Relaxed structures: Fm-3m NaCl(110) on Cmcm InPO4(112)

5 cells of NaCl(110) on 2 of InPO4(112), with [1-1-1] along [1-10]; the film is strained by +1.0% and −3.0% in the plane and +1.4% along its normal. The learned potential PET-MAD placed the film on the substrate, for up to three pairs of terminations. DFT then relaxed up to 6 Å on each side of the interface, with the rest of the substrate held and the rest of the film rigid, and the same atoms of each slab alone.

The strained slab of Fm-3m NaCl(110) alone (50 Cl and 50 Na atoms), relaxed in r2SCAN+rVV10:
100
Lattice="-9.5663 0 0 3.6287 -11.1517 0 0 0 32" pbc="T T F"
Cl 1.056 -10.626 7.012
Cl -5.41 -8.394 7.011
Cl -2.311 -6.162 7.012
Cl 0.795 -3.936 7.01
Cl -5.675 -1.702 7.012
Na -3.737 -10.619 7.204
Na -0.64 -8.384 7.202
Na -7.097 -6.162 7.204
Na -4.004 -3.924 7.204
Na -0.894 -1.704 7.203
Na 2.603 -9.508 8.959
Na -3.865 -7.277 8.958
Na -0.759 -5.049 8.96
Na -7.227 -2.817 8.959
Na -4.124 -0.586 8.957
Cl -2.179 -9.507 9.057
Cl 0.921 -7.278 9.057
Cl -5.546 -5.046 9.059
Cl -2.442 -2.818 9.057
Cl -8.91 -0.585 9.057
Cl 1.05 -10.619 11.008
Cl -5.414 -8.39 11.007
Cl -2.313 -6.16 11.009
Cl 0.785 -3.928 11.008
Cl -5.679 -1.7 11.007
Na -3.733 -10.621 11.054
Na -0.634 -8.388 11.052
Na -7.1 -6.156 11.055
Na -3.996 -3.931 11.053
Na -0.9 -1.693 11.053
Cl -2.185 -9.504 13.014
Na 2.598 -9.504 13.014
Na -3.867 -7.273 13.014
Cl 0.916 -7.273 13.014
Cl -5.55 -5.043 13.014
Na -0.766 -5.043 13.014
Na -7.232 -2.813 13.014
Cl -2.449 -2.813 13.014
Cl -8.914 -0.582 13.014
Na -4.131 -0.582 13.014
Na -3.735 -10.619 15.005
Cl 1.048 -10.619 15.005
Cl -5.418 -8.389 15.005
Na -0.634 -8.389 15.005
Na -7.1 -6.158 15.005
Cl -2.317 -6.158 15.005
Na -3.999 -3.928 15.005
Cl 0.784 -3.928 15.005
Cl -5.681 -1.698 15.005
Na -0.898 -1.698 15.005
Cl -2.185 -9.504 16.996
Na 2.598 -9.504 16.996
Na -3.867 -7.273 16.996
Cl 0.916 -7.273 16.996
Cl -5.55 -5.043 16.996
Na -0.766 -5.043 16.996
Na -7.232 -2.813 16.996
Cl -2.449 -2.813 16.996
Cl -8.914 -0.582 16.996
Na -4.131 -0.582 16.996
Na -3.735 -10.619 18.987
Cl 1.048 -10.619 18.987
Cl -5.418 -8.389 18.987
Na -0.634 -8.389 18.987
Na -7.1 -6.158 18.987
Cl -2.317 -6.158 18.987
Na -3.999 -3.928 18.987
Cl 0.784 -3.928 18.987
Cl -5.681 -1.698 18.987
Na -0.898 -1.698 18.987
Na 2.597 -9.505 20.947
Na -3.869 -7.275 20.947
Na -0.768 -5.045 20.947
Na -7.233 -2.814 20.947
Na -4.133 -0.584 20.947
Cl -2.181 -9.504 20.996
Cl 0.919 -7.274 20.996
Cl -5.546 -5.044 20.996
Cl -2.445 -2.813 20.996
Cl -8.911 -0.583 20.996
Cl 1.052 -10.623 22.944
Cl -5.413 -8.393 22.944
Cl -2.312 -6.162 22.944
Cl 0.788 -3.932 22.944
Cl -5.677 -1.702 22.944
Na -3.726 -10.619 23.035
Na -0.625 -8.389 23.035
Na -7.09 -6.159 23.035
Na -3.99 -3.928 23.035
Na -0.889 -1.698 23.035
Na 2.598 -9.508 24.794
Na -3.867 -7.278 24.794
Na -0.766 -5.048 24.794
Na -7.232 -2.818 24.794
Na -4.131 -0.587 24.794
Cl -2.174 -9.507 24.99
Cl 0.927 -7.276 24.99
Cl -5.539 -5.046 24.99
Cl -2.438 -2.815 24.99
Cl -8.903 -0.585 24.99
